Relaxed structures from a DFT study of CH3F adsorbed on β-Si3N4(0001) with 6.0 NH2 and 6.0 NH per nm²

They can include metastable forms and reference structures, such as a clean host or a free molecule. Learned potentials proposed many of the starting structures, and made any amorphous part.

A slab (CFH48N69Si45), relaxed in r2SCAN+rVV10 with the first 60 atoms held:
164
Lattice="13.1581 0 0 -6.5791 11.3953 0 0 0 26" pbc="T T F"
H 10.907 0.976 5
H 6.859 1.361 5
H 1.971 1.461 5
H 4.328 4.775 5
H 0.28 5.159 5
H 8.55 5.26 5
H -2.251 8.573 5
H 6.859 8.957 5
H 1.971 9.058 5
H 4.546 1.866 5.36
H -0.657 2.727 5.36
H 9.268 3.005 5.359
H -2.033 5.664 5.36
H 5.922 6.525 5.36
H 2.689 6.803 5.359
H 4.546 9.463 5.36
H -0.657 10.323 5.36
H -3.89 10.602 5.359
N 8.772 0 6.197
Si 10.487 0.212 6.197
Si 7.731 1.379 6.197
Si 1.52 2.207 6.197
N -0.203 2.392 6.197
N 4.609 2.426 6.197
N 8.752 2.779 6.197
N 2.193 3.798 6.197
Si 3.908 4.011 6.197
Si 1.152 5.177 6.197
Si 8.099 6.006 6.197
N -1.97 6.225 6.197
N 6.376 6.191 6.197
N 2.173 6.577 6.197
N -4.386 7.597 6.197
Si -2.672 7.809 6.197
Si 7.731 8.975 6.197
Si 1.52 9.804 6.197
N -0.203 9.989 6.197
N 4.609 10.023 6.197
N -4.406 10.375 6.197
N 4.386 0 7.649
N 10.985 1.02 7.649
N 1.97 1.372 7.649
N 6.782 1.406 7.649
Si 5.059 1.591 7.649
Si -1.152 2.42 7.649
Si 9.251 3.586 7.649
N -2.193 3.799 7.649
N 4.406 4.818 7.649
N 0.203 5.205 7.649
N 8.549 5.171 7.649
Si -1.52 5.389 7.649
Si 5.427 6.218 7.649
Si 2.672 7.384 7.649
N 4.386 7.597 7.649
N -2.173 8.617 7.649
N 1.97 8.969 7.649
N 6.782 9.003 7.649
Si 5.059 9.188 7.649
Si -1.152 10.017 7.649
Si -3.908 11.183 7.649
N 8.772 0 9.131
Si 10.493 0.2 9.102
Si 7.738 1.39 9.102
Si 1.506 2.208 9.101
N -0.219 2.392 9.094
N 4.617 2.413 9.096
N 8.759 2.792 9.095
N 2.193 3.799 9.13
Si 3.914 3.999 9.103
Si 1.159 5.189 9.102
Si 8.085 6.007 9.102
N -1.961 6.212 9.095
N 6.36 6.19 9.095
N 2.181 6.591 9.095
N -4.386 7.597 9.132
Si -2.665 7.797 9.102
Si 7.738 8.987 9.102
Si 1.506 9.804 9.102
N -0.219 9.989 9.096
N 4.617 10.01 9.095
N -4.398 10.389 9.095
N 10.99 1.003 10.556
N 1.951 1.377 10.554
N 6.795 1.419 10.556
Si 5.075 1.587 10.558
Si -1.164 2.409 10.555
Si 9.247 3.602 10.555
N -2.193 3.799 10.648
N 4.411 4.801 10.557
N 0.217 5.218 10.557
N 8.531 5.175 10.556
Si -1.503 5.386 10.557
Si 5.416 6.207 10.556
Si 2.667 7.399 10.558
N 4.386 7.597 10.649
N -2.168 8.6 10.557
N 1.952 8.972 10.557
N 6.794 9.015 10.556
Si 5.075 9.184 10.556
Si -1.163 10.006 10.557
Si -3.914 11.2 10.557
N 4.385 0 10.654
N -0.158 2.419 11.936
N 4.566 2.453 11.94
N 8.755 2.726 11.937
N 6.421 6.219 11.938
N -2.017 6.25 11.94
N 2.176 6.522 11.94
N -0.156 10.016 11.94
N 4.563 10.05 11.938
N -4.409 10.319 11.936
Si 10.477 0.228 12.019
Si 7.725 1.365 12.019
Si 1.536 2.21 12.018
Si 3.9 4.026 12.022
Si 1.147 5.159 12.02
Si 8.115 6.006 12.02
Si -2.684 7.822 12.017
Si 7.721 8.957 12.019
Si 1.54 9.806 12.019
N 8.773 0.001 12.182
N 2.196 3.796 12.18
N -4.387 7.596 12.186
H 4.154 1.825 12.627
H 9.511 2.682 12.62
H -0.498 3.094 12.621
H -2.435 5.617 12.62
H 2.932 6.474 12.623
H 6.079 6.891 12.623
H 4.147 9.417 12.62
H -3.661 10.284 12.626
H -0.486 10.705 12.616
N 10.916 1.13 13.427
N 6.73 1.293 13.431
N 2.088 1.372 13.419
N 4.34 4.923 13.433
N 0.145 5.085 13.427
N 8.675 5.174 13.428
N -2.234 8.721 13.432
N 6.722 8.889 13.428
N 2.101 8.975 13.427
H -1.244 8.901 13.543
H 1.745 0.438 13.584
H 11.896 1.337 13.563
H 6.065 2.037 13.587
H 8.36 4.223 13.56
H 5.324 5.12 13.551
H -0.522 5.83 13.566
H 1.797 8.021 13.563
H 6.053 9.633 13.566
H 10.482 0.812 14.281
H 7.239 1.083 14.279
H 2.153 1.916 14.267
H 3.946 4.545 14.285
H 0.639 4.862 14.28
H 8.6 5.707 14.283
H -2.631 8.342 14.282
H 7.211 8.661 14.282
H 2.051 9.509 14.282
H 4.386 0.024 14.391
C 4.348 0.302 15.442
F 4.403 1.694 15.544
H -3.166 11.358 15.892
H -1.378 11.282 15.979

A slab (CFH48N69Si45), relaxed in r2SCAN+rVV10 with the first 60 atoms held:
164
Lattice="13.1581 0 0 -6.5791 11.3953 0 0 0 26" pbc="T T F"
H 10.907 0.976 5
H 6.859 1.361 5
H 1.971 1.461 5
H 4.328 4.775 5
H 0.28 5.159 5
H 8.55 5.26 5
H -2.251 8.573 5
H 6.859 8.957 5
H 1.971 9.058 5
H 4.546 1.866 5.36
H -0.657 2.727 5.36
H 9.268 3.005 5.359
H -2.033 5.664 5.36
H 5.922 6.525 5.36
H 2.689 6.803 5.359
H 4.546 9.463 5.36
H -0.657 10.323 5.36
H -3.89 10.602 5.359
N 8.772 0 6.197
Si 10.487 0.212 6.197
Si 7.731 1.379 6.197
Si 1.52 2.207 6.197
N -0.203 2.392 6.197
N 4.609 2.426 6.197
N 8.752 2.779 6.197
N 2.193 3.798 6.197
Si 3.908 4.011 6.197
Si 1.152 5.177 6.197
Si 8.099 6.006 6.197
N -1.97 6.225 6.197
N 6.376 6.191 6.197
N 2.173 6.577 6.197
N -4.386 7.597 6.197
Si -2.672 7.809 6.197
Si 7.731 8.975 6.197
Si 1.52 9.804 6.197
N -0.203 9.989 6.197
N 4.609 10.023 6.197
N -4.406 10.375 6.197
N 4.386 0 7.649
N 10.985 1.02 7.649
N 1.97 1.372 7.649
N 6.782 1.406 7.649
Si 5.059 1.591 7.649
Si -1.152 2.42 7.649
Si 9.251 3.586 7.649
N -2.193 3.799 7.649
N 4.406 4.818 7.649
N 0.203 5.205 7.649
N 8.549 5.171 7.649
Si -1.52 5.389 7.649
Si 5.427 6.218 7.649
Si 2.672 7.384 7.649
N 4.386 7.597 7.649
N -2.173 8.617 7.649
N 1.97 8.969 7.649
N 6.782 9.003 7.649
Si 5.059 9.188 7.649
Si -1.152 10.017 7.649
Si -3.908 11.183 7.649
N 8.772 0 9.132
Si 10.493 0.2 9.102
Si 7.738 1.39 9.101
Si 1.506 2.208 9.102
N -0.219 2.392 9.095
N 4.617 2.413 9.095
N 8.76 2.792 9.095
N 2.193 3.799 9.129
Si 3.914 3.999 9.103
Si 1.159 5.189 9.102
Si 8.085 6.006 9.102
N -1.962 6.212 9.095
N 6.36 6.19 9.095
N 2.181 6.59 9.095
N -4.386 7.597 9.132
Si -2.665 7.797 9.102
Si 7.738 8.987 9.102
Si 1.506 9.805 9.102
N -0.219 9.989 9.095
N 4.617 10.01 9.095
N -4.398 10.389 9.095
N 10.99 1.002 10.556
N 1.952 1.376 10.555
N 6.795 1.42 10.556
Si 5.074 1.588 10.557
Si -1.163 2.409 10.556
Si 9.247 3.602 10.556
N -2.193 3.799 10.648
N 4.412 4.8 10.557
N 0.215 5.218 10.556
N 8.531 5.175 10.557
Si -1.503 5.386 10.557
Si 5.416 6.206 10.557
Si 2.667 7.399 10.557
N 4.386 7.596 10.649
N -2.168 8.6 10.557
N 1.952 8.973 10.557
N 6.795 9.015 10.556
Si 5.075 9.183 10.556
Si -1.163 10.006 10.557
Si -3.913 11.199 10.556
N 4.386 0.001 10.651
N -0.16 2.419 11.938
N 4.561 2.453 11.941
N 8.757 2.723 11.938
N 6.422 6.218 11.94
N -2.014 6.252 11.939
N 2.171 6.524 11.939
N -0.156 10.018 11.938
N 4.564 10.048 11.939
N -4.407 10.322 11.938
Si 10.479 0.226 12.019
Si 7.728 1.36 12.014
Si 1.535 2.209 12.018
Si 3.895 4.028 12.021
Si 1.144 5.16 12.02
Si 8.117 6.008 12.02
Si -2.681 7.824 12.019
Si 7.723 8.959 12.02
Si 1.538 9.804 12.02
N 2.192 3.797 12.174
N -4.386 7.597 12.185
N 2.195 11.394 12.184
H 4.125 1.818 12.61
H 9.517 2.674 12.616
H -0.496 3.1 12.619
H -2.426 5.619 12.624
H 2.929 6.475 12.62
H 6.083 6.896 12.621
H 4.146 9.415 12.62
H -3.655 10.284 12.625
H -0.498 10.69 12.624
N 10.917 1.128 13.428
N 6.722 1.305 13.424
N 2.091 1.381 13.431
N 4.322 4.93 13.429
N 0.149 5.081 13.43
N 8.679 5.174 13.427
N -2.24 8.726 13.429
N 6.723 8.889 13.428
N 2.099 8.973 13.428
H 6.062 2.066 13.513
H 1.753 0.438 13.568
H 11.896 1.34 13.558
H 8.373 4.22 13.554
H 5.295 5.155 13.578
H -0.512 5.829 13.583
H 1.792 8.02 13.561
H -1.257 8.919 13.56
H 6.055 9.635 13.561
H 10.494 0.796 14.283
H 7.235 1.156 14.282
H 2.014 1.933 14.275
H 3.86 4.633 14.278
H 0.647 4.842 14.277
H 8.612 5.705 14.283
H -2.665 8.389 14.282
H 7.219 8.678 14.282
H 2.037 9.508 14.283
H 4.239 1.512 15.079
H 5.201 2.918 15.634
C 4.346 2.277 15.848
F 3.194 3.073 15.84
H 4.44 1.828 16.837

A slab (CFH48N69Si45), relaxed in r2SCAN+rVV10 with the first 60 atoms held:
164
Lattice="13.1581 0 0 -6.5791 11.3953 0 0 0 26" pbc="T T F"
H 10.907 0.976 5
H 6.859 1.361 5
H 1.971 1.461 5
H 4.328 4.775 5
H 0.28 5.159 5
H 8.55 5.26 5
H -2.251 8.573 5
H 6.859 8.957 5
H 1.971 9.058 5
H 4.546 1.866 5.36
H -0.657 2.727 5.36
H 9.268 3.005 5.359
H -2.033 5.664 5.36
H 5.922 6.525 5.36
H 2.689 6.803 5.359
H 4.546 9.463 5.36
H -0.657 10.323 5.36
H -3.89 10.602 5.359
N 8.772 0 6.197
Si 10.487 0.212 6.197
Si 7.731 1.379 6.197
Si 1.52 2.207 6.197
N -0.203 2.392 6.197
N 4.609 2.426 6.197
N 8.752 2.779 6.197
N 2.193 3.798 6.197
Si 3.908 4.011 6.197
Si 1.152 5.177 6.197
Si 8.099 6.006 6.197
N -1.97 6.225 6.197
N 6.376 6.191 6.197
N 2.173 6.577 6.197
N -4.386 7.597 6.197
Si -2.672 7.809 6.197
Si 7.731 8.975 6.197
Si 1.52 9.804 6.197
N -0.203 9.989 6.197
N 4.609 10.023 6.197
N -4.406 10.375 6.197
N 4.386 0 7.649
N 10.985 1.02 7.649
N 1.97 1.372 7.649
N 6.782 1.406 7.649
Si 5.059 1.591 7.649
Si -1.152 2.42 7.649
Si 9.251 3.586 7.649
N -2.193 3.799 7.649
N 4.406 4.818 7.649
N 0.203 5.205 7.649
N 8.549 5.171 7.649
Si -1.52 5.389 7.649
Si 5.427 6.218 7.649
Si 2.672 7.384 7.649
N 4.386 7.597 7.649
N -2.173 8.617 7.649
N 1.97 8.969 7.649
N 6.782 9.003 7.649
Si 5.059 9.188 7.649
Si -1.152 10.017 7.649
Si -3.908 11.183 7.649
N 8.772 0 9.132
Si 10.493 0.2 9.102
Si 7.738 1.39 9.101
Si 1.506 2.208 9.102
N -0.219 2.392 9.095
N 4.617 2.413 9.095
N 8.76 2.792 9.095
N 2.193 3.799 9.129
Si 3.914 3.999 9.103
Si 1.159 5.189 9.102
Si 8.085 6.006 9.102
N -1.962 6.212 9.095
N 6.36 6.19 9.095
N 2.181 6.59 9.095
N -4.386 7.597 9.131
Si -2.665 7.797 9.102
Si 7.738 8.987 9.102
Si 1.506 9.805 9.102
N -0.219 9.989 9.095
N 4.617 10.01 9.095
N -4.398 10.389 9.095
N 10.99 1.003 10.556
N 1.952 1.376 10.555
N 6.795 1.42 10.556
Si 5.074 1.588 10.557
Si -1.163 2.409 10.556
Si 9.247 3.602 10.556
N -2.193 3.799 10.648
N 4.412 4.8 10.557
N 0.216 5.218 10.556
N 8.531 5.175 10.557
Si -1.503 5.386 10.557
Si 5.416 6.206 10.557
Si 2.667 7.399 10.557
N 4.386 7.596 10.65
N -2.168 8.6 10.557
N 1.952 8.973 10.556
N 6.795 9.015 10.556
Si 5.075 9.183 10.556
Si -1.163 10.006 10.557
Si -3.913 11.198 10.556
N 4.386 0.001 10.651
N -0.159 2.419 11.938
N 4.562 2.453 11.941
N 8.757 2.723 11.938
N 6.422 6.218 11.939
N -2.014 6.252 11.939
N 2.171 6.524 11.939
N -0.156 10.018 11.938
N 4.564 10.048 11.939
N -4.407 10.322 11.938
Si 10.479 0.226 12.019
Si 7.728 1.36 12.014
Si 1.536 2.209 12.018
Si 3.896 4.028 12.022
Si 1.144 5.16 12.02
Si 8.117 6.007 12.02
Si -2.681 7.824 12.019
Si 7.723 8.959 12.019
Si 1.538 9.804 12.02
N 2.192 3.797 12.174
N -4.386 7.597 12.184
N 2.195 11.394 12.184
H 4.126 1.819 12.611
H 9.517 2.674 12.616
H -0.495 3.1 12.619
H -2.426 5.619 12.624
H 2.929 6.475 12.62
H 6.083 6.896 12.62
H 4.145 9.415 12.62
H -3.655 10.285 12.625
H -0.499 10.689 12.624
N 10.917 1.128 13.428
N 6.722 1.304 13.424
N 2.091 1.38 13.431
N 4.323 4.931 13.428
N 0.149 5.081 13.43
N 8.679 5.174 13.427
N -2.24 8.726 13.429
N 6.723 8.889 13.428
N 2.099 8.973 13.428
H 6.061 2.064 13.516
H 1.752 0.438 13.567
H 11.896 1.341 13.557
H 8.374 4.22 13.555
H 5.294 5.159 13.577
H -0.512 5.829 13.583
H 1.792 8.02 13.561
H -1.256 8.918 13.559
H 6.055 9.634 13.561
H 10.494 0.797 14.283
H 7.236 1.152 14.282
H 2.012 1.932 14.276
H 3.859 4.638 14.277
H 0.646 4.842 14.277
H 8.612 5.705 14.283
H -2.664 8.387 14.282
H 7.219 8.678 14.282
H 2.037 9.507 14.283
H 4.233 1.509 15.096
H 5.198 2.917 15.642
F 3.19 3.08 15.837
C 4.339 2.28 15.858
H 4.427 1.841 16.852
